Relaxed structures: Fd-3m TiW(111) [bcc (111)] on P63/mmc Ti(0001)

3 cells of TiW(111) on 7 of Ti(0001), with [1-21] along [5-4-10]; the film is strained by −0.2% and −0.2% in the plane and +0.2% along its normal. The learned potential PET-MAD placed the film on the substrate, for up to three pairs of terminations. DFT then relaxed up to 6 Å on each side of the interface, with the rest of the substrate held and the rest of the film rigid, and the same atoms of each slab alone.

The interface (59 Ti and 24 W atoms), relaxed in r2SCAN+rVV10:
83
Lattice="-1.465 7.6124 0 -5.86 -5.0749 0 0 0 38.4" pbc="T T F"
Ti -5.869 -1.69 7.018
Ti -2.939 -1.69 7.018
Ti -4.404 0.847 7.018
Ti -1.474 0.847 7.018
Ti -5.869 3.385 7.018
Ti -2.939 3.385 7.018
Ti -1.474 5.922 7.018
Ti -5.86 -3.384 9.189
Ti -4.395 -0.847 9.189
Ti -1.465 -0.847 9.189
Ti -5.86 1.691 9.189
Ti -2.93 1.691 9.189
Ti -4.395 4.228 9.189
Ti -1.465 4.228 9.189
Ti -5.86 -1.692 11.548
Ti -2.93 -1.692 11.548
Ti -4.395 0.846 11.548
Ti -1.465 0.846 11.548
Ti -5.86 3.383 11.548
Ti -2.93 3.383 11.548
Ti -1.465 5.921 11.548
Ti -4.385 -1.075 13.655
Ti -6.06 1.798 13.654
Ti -2.733 1.813 13.654
Ti -1.569 -0.802 13.881
Ti -4.378 4.112 13.882
Ti -1.371 4.298 13.883
Ti -5.855 -3.384 14.891
Ti -4.39 0.844 15.458
Ti -3.457 -1.836 16.061
Ti -2.533 2.991 16.063
Ti -1.316 6.453 16.063
Ti -6.092 -0.993 16.764
Ti -1.946 0.289 16.765
Ti -5.128 3.236 16.765
W -2.924 5.072 17.832
W -5.853 -3.385 17.873
W -4.389 0.843 17.951
W -3.923 -1.705 18.761
W -6.83 1.714 18.76
W -2.417 2.521 18.76
Ti -6.362 -0.848 19.621
Ti -1.938 -0.021 19.622
Ti -4.865 3.397 19.622
Ti -5.857 -3.385 20.612
Ti -4.391 0.845 20.568
Ti -2.928 5.074 20.555
W -3.903 -1.698 21.474
W -6.841 1.69 21.473
W -2.438 2.54 21.474
W -6.349 -0.846 22.385
W -1.951 -0.007 22.384
W -4.876 3.384 22.386
Ti -5.86 -3.385 23.31
Ti -4.395 0.844 23.31
Ti -2.93 5.073 23.31
Ti -3.907 -1.693 24.228
Ti -6.837 1.69 24.228
Ti -2.442 2.536 24.228
W -6.348 -0.847 25.145
W -1.953 -0.002 25.145
W -4.883 3.382 25.145
W -5.86 -3.385 26.062
W -4.395 0.844 26.062
W -2.93 5.073 26.062
Ti -3.907 -1.693 26.961
Ti -6.837 1.691 26.961
Ti -2.442 2.536 26.961
Ti -6.348 -0.845 27.874
Ti -1.953 0.001 27.874
Ti -4.883 3.384 27.874
W -5.859 -3.383 28.815
W -4.394 0.846 28.815
W -2.929 5.075 28.815
W -3.908 -1.695 29.776
W -6.838 1.688 29.776
W -2.443 2.534 29.776
Ti -6.346 -0.847 30.532
Ti -1.951 -0.001 30.532
Ti -4.881 3.382 30.532
Ti -5.857 -3.378 31.396
Ti -4.392 0.851 31.396
Ti -2.927 5.08 31.396

The strained slab of Fd-3m TiW(111) [bcc (111)] alone (24 Ti and 24 W atoms), relaxed in r2SCAN+rVV10:
48
Lattice="-1.465 7.6124 0 -5.86 -5.0749 0 0 0 26.88" pbc="T T F"
W -5.854 -3.384 6.823
W -4.389 0.846 6.823
W -2.924 5.075 6.823
W -3.898 -1.693 7.539
W -6.828 1.69 7.539
W -2.433 2.536 7.539
Ti -6.339 -0.847 8.219
Ti -1.944 -0.001 8.219
Ti -4.874 3.382 8.219
Ti -5.853 -3.384 9.287
Ti -4.388 0.845 9.287
Ti -2.923 5.074 9.287
W -3.901 -1.692 10.182
W -6.831 1.691 10.182
W -2.436 2.537 10.182
W -6.34 -0.847 11.062
W -1.944 -0.001 11.062
W -4.874 3.382 11.062
Ti -5.851 -3.384 11.99
Ti -4.386 0.845 11.99
Ti -2.921 5.074 11.99
Ti -3.898 -1.692 12.907
Ti -6.828 1.691 12.907
Ti -2.433 2.537 12.907
W -6.339 -0.847 13.824
W -1.944 -0.001 13.824
W -4.874 3.382 13.824
W -5.851 -3.384 14.742
W -4.386 0.845 14.742
W -2.921 5.074 14.742
Ti -3.898 -1.692 15.641
Ti -6.828 1.691 15.641
Ti -2.433 2.537 15.641
Ti -6.339 -0.845 16.553
Ti -1.944 0.001 16.553
Ti -4.874 3.385 16.553
W -5.85 -3.383 17.495
W -4.386 0.846 17.495
W -2.921 5.075 17.495
W -3.899 -1.695 18.456
W -6.829 1.689 18.456
W -2.434 2.534 18.456
Ti -6.337 -0.846 19.211
Ti -1.942 0 19.211
Ti -4.872 3.383 19.211
Ti -5.848 -3.377 20.075
Ti -4.383 0.852 20.075
Ti -2.918 5.081 20.075

The interface (59 Ti and 24 W atoms), relaxed in r2SCAN+rVV10:
83
Lattice="-1.465 7.6124 0 -5.86 -5.0749 0 0 0 38.4" pbc="T T F"
Ti -5.869 -1.69 6.978
Ti -2.939 -1.69 6.978
Ti -4.404 0.847 6.978
Ti -1.474 0.847 6.978
Ti -5.869 3.385 6.978
Ti -2.939 3.385 6.978
Ti -1.474 5.922 6.978
Ti -5.86 -3.384 9.149
Ti -4.395 -0.847 9.149
Ti -1.465 -0.847 9.149
Ti -5.86 1.691 9.149
Ti -2.93 1.691 9.149
Ti -4.395 4.228 9.149
Ti -1.465 4.228 9.149
Ti -5.86 -1.692 11.509
Ti -2.93 -1.692 11.509
Ti -4.395 0.846 11.509
Ti -1.465 0.846 11.509
Ti -5.86 3.383 11.509
Ti -2.93 3.383 11.509
Ti -1.465 5.921 11.509
Ti -6.029 -3.296 13.621
Ti -5.844 1.498 13.622
Ti -4.227 4.335 13.621
Ti -4.383 -0.945 13.844
Ti -1.381 -0.791 13.844
Ti -3.012 1.734 13.845
Ti -1.456 4.229 14.559
Ti -5.852 3.383 15.413
Ti -2.614 -2.109 16.023
Ti -4.902 0.788 16.023
Ti -1.249 1.323 16.023
Ti -5.262 -1.784 16.648
Ti -3.296 2.92 16.647
Ti -1.671 6.478 16.644
Ti -2.921 0.001 17.706
Ti -5.85 3.384 17.814
Ti -1.456 4.229 17.963
W -5.339 0.841 18.725
W -0.984 1.673 18.725
W -3.908 5.099 18.724
W -4.882 -1.692 19.579
W -3.406 2.542 19.578
W -1.941 6.76 19.577
Ti -2.92 -0.001 20.48
Ti -5.851 3.383 20.532
Ti -1.455 4.228 20.572
Ti -5.357 0.841 21.417
Ti -0.978 1.686 21.418
Ti -3.9 5.083 21.418
W -4.875 -1.69 22.335
W -3.413 2.535 22.334
W -1.949 6.768 22.335
W -2.921 -0.001 23.258
W -5.851 3.382 23.258
W -1.456 4.228 23.258
Ti -5.362 0.845 24.175
Ti -0.967 1.69 24.175
Ti -3.897 5.074 24.175
Ti -4.874 -1.693 25.092
Ti -3.409 2.536 25.092
Ti -1.944 6.765 25.092
W -2.921 -0.001 26.009
W -5.851 3.382 26.009
W -1.456 4.228 26.009
W -5.362 0.845 26.919
W -0.967 1.691 26.919
W -3.897 5.074 26.919
Ti -4.875 -1.692 27.814
Ti -3.41 2.537 27.814
Ti -1.945 6.766 27.814
Ti -2.922 -0.001 28.76
Ti -5.852 3.382 28.76
Ti -1.457 4.228 28.76
W -5.36 0.841 29.737
W -0.965 1.687 29.737
W -3.895 5.07 29.737
W -4.87 -1.697 30.433
W -3.405 2.532 30.433
W -1.94 6.761 30.433
Ti -2.923 -0.002 31.435
Ti -5.853 3.381 31.435
Ti -1.458 4.227 31.435

The strained slab of Fd-3m TiW(111) [bcc (111)] alone (24 Ti and 24 W atoms), relaxed in r2SCAN+rVV10:
48
Lattice="-1.465 7.6124 0 -5.86 -5.0749 0 0 0 26.88" pbc="T T F"
Ti -2.909 0.002 6.641
Ti -5.839 3.385 6.641
Ti -1.444 4.231 6.641
W -5.353 0.847 7.647
W -0.958 1.693 7.647
W -3.888 5.076 7.647
W -4.865 -1.691 8.33
W -3.4 2.538 8.33
W -1.935 6.768 8.33
Ti -2.912 0.002 9.293
Ti -5.842 3.385 9.293
Ti -1.447 4.231 9.293
Ti -5.357 0.848 10.234
Ti -0.962 1.694 10.234
Ti -3.892 5.077 10.234
W -4.87 -1.689 11.148
W -3.405 2.54 11.148
W -1.94 6.769 11.148
W -2.914 0.002 12.064
W -5.844 3.385 12.064
W -1.449 4.231 12.064
Ti -5.356 0.848 12.982
Ti -0.961 1.693 12.982
Ti -3.891 5.077 12.982
Ti -4.868 -1.69 13.899
Ti -3.403 2.539 13.899
Ti -1.938 6.768 13.899
W -2.914 0.002 14.816
W -5.844 3.385 14.816
W -1.449 4.231 14.816
W -5.356 0.848 15.726
W -0.961 1.694 15.726
W -3.891 5.077 15.726
Ti -4.868 -1.69 16.621
Ti -3.403 2.54 16.621
Ti -1.938 6.769 16.621
Ti -2.915 0.002 17.567
Ti -5.845 3.385 17.567
Ti -1.45 4.231 17.567
W -5.354 0.844 18.544
W -0.959 1.69 18.544
W -3.889 5.073 18.544
W -4.863 -1.694 19.24
W -3.398 2.535 19.24
W -1.933 6.764 19.24
Ti -2.917 0.001 20.241
Ti -5.847 3.384 20.241
Ti -1.452 4.23 20.241

The interface (59 Ti and 24 W atoms), relaxed in r2SCAN+rVV10:
83
Lattice="-1.465 7.6124 0 -5.86 -5.0749 0 0 0 38.4" pbc="T T F"
Ti -5.869 -1.69 7.082
Ti -2.939 -1.69 7.082
Ti -4.404 0.847 7.082
Ti -1.474 0.847 7.082
Ti -5.869 3.385 7.082
Ti -2.939 3.385 7.082
Ti -1.474 5.922 7.082
Ti -5.86 -3.384 9.253
Ti -4.395 -0.847 9.253
Ti -1.465 -0.847 9.253
Ti -5.86 1.691 9.253
Ti -2.93 1.691 9.253
Ti -4.395 4.228 9.253
Ti -1.465 4.228 9.253
Ti -5.86 -1.692 11.612
Ti -2.93 -1.692 11.612
Ti -4.395 0.846 11.612
Ti -1.465 0.846 11.612
Ti -5.86 3.383 11.612
Ti -2.93 3.383 11.612
Ti -1.465 5.921 11.612
Ti -4.539 -0.764 13.728
Ti -1.312 -0.758 13.726
Ti -4.391 4.058 13.727
Ti -5.763 -3.34 13.953
Ti -2.933 1.585 13.952
Ti -1.546 4.288 13.956
Ti -5.852 1.689 14.683
Ti -2.917 -1.696 15.637
Ti -5.669 -1.212 16.03
Ti -1.131 0.449 16.029
Ti -3.425 3.296 16.027
Ti -4.625 -3.655 16.846
Ti -3.767 0.765 16.844
Ti -1.832 5.421 16.859
Ti -1.452 2.536 17.714
Ti -2.929 -1.687 18.083
Ti -5.844 1.696 18.162
Ti -5.407 -0.897 18.774
Ti -0.988 0.061 18.771
Ti -3.822 3.374 18.771
W -4.849 -3.405 19.747
W -3.435 0.838 19.748
W -1.934 5.104 19.751
W -1.451 2.535 20.615
W -2.914 -1.692 20.687
W -5.845 1.69 20.719
Ti -5.37 -0.876 21.569
Ti -0.978 0.025 21.569
Ti -3.86 3.382 21.568
Ti -4.877 -3.387 22.474
Ti -3.408 0.849 22.476
Ti -1.938 5.071 22.474
W -2.919 -1.692 23.396
W -5.849 1.691 23.396
W -1.454 2.537 23.396
W -5.361 -0.846 24.314
W -0.966 0 24.314
W -3.896 3.383 24.314
Ti -4.872 -3.384 25.231
Ti -3.407 0.845 25.231
Ti -1.942 5.074 25.231
Ti -2.919 -1.692 26.148
Ti -5.849 1.691 26.148
Ti -1.454 2.537 26.148
W -5.36 -0.845 27.055
W -0.965 0.001 27.055
W -3.895 3.384 27.055
W -4.871 -3.383 27.962
W -3.406 0.846 27.962
W -1.941 5.075 27.962
Ti -2.919 -1.692 28.859
Ti -5.849 1.692 28.859
Ti -1.454 2.537 28.859
Ti -5.359 -0.848 29.934
Ti -0.964 -0.002 29.934
Ti -3.894 3.381 29.934
W -4.871 -3.386 30.624
W -3.406 0.843 30.624
W -1.941 5.072 30.624
W -2.917 -1.691 31.335
W -5.847 1.692 31.335
W -1.452 2.538 31.335

The strained slab of Fd-3m TiW(111) [bcc (111)] alone (24 Ti and 24 W atoms), relaxed in r2SCAN+rVV10:
48
Lattice="-1.465 7.6124 0 -5.86 -5.0749 0 0 0 26.88" pbc="T T F"
Ti -2.921 -1.691 6.789
Ti -5.851 1.692 6.789
Ti -1.456 2.538 6.789
Ti -5.357 -0.847 7.689
Ti -0.962 -0.001 7.689
Ti -3.892 3.382 7.689
W -4.868 -3.385 8.437
W -3.403 0.844 8.437
W -1.938 5.074 8.437
W -2.914 -1.693 9.384
W -5.844 1.69 9.384
W -1.449 2.536 9.384
Ti -5.353 -0.848 10.339
Ti -0.958 -0.002 10.339
Ti -3.888 3.381 10.339
Ti -4.869 -3.384 11.206
Ti -3.404 0.845 11.206
Ti -1.939 5.074 11.206
W -2.913 -1.693 12.137
W -5.843 1.69 12.137
W -1.448 2.536 12.137
W -5.355 -0.847 13.054
W -0.96 -0.001 13.054
W -3.89 3.382 13.054
Ti -4.867 -3.385 13.972
Ti -3.401 0.844 13.972
Ti -1.936 5.074 13.972
Ti -2.913 -1.693 14.889
Ti -5.843 1.69 14.889
Ti -1.448 2.536 14.889
W -5.354 -0.846 15.796
W -0.959 -0.001 15.796
W -3.889 3.383 15.796
W -4.865 -3.384 16.703
W -3.4 0.845 16.703
W -1.935 5.074 16.703
Ti -2.913 -1.693 17.599
Ti -5.843 1.691 17.599
Ti -1.448 2.536 17.599
Ti -5.353 -0.849 18.675
Ti -0.958 -0.003 18.675
Ti -3.888 3.38 18.675
W -4.865 -3.387 19.364
W -3.4 0.842 19.364
W -1.935 5.071 19.364
W -2.911 -1.692 20.076
W -5.841 1.691 20.076
W -1.446 2.537 20.076
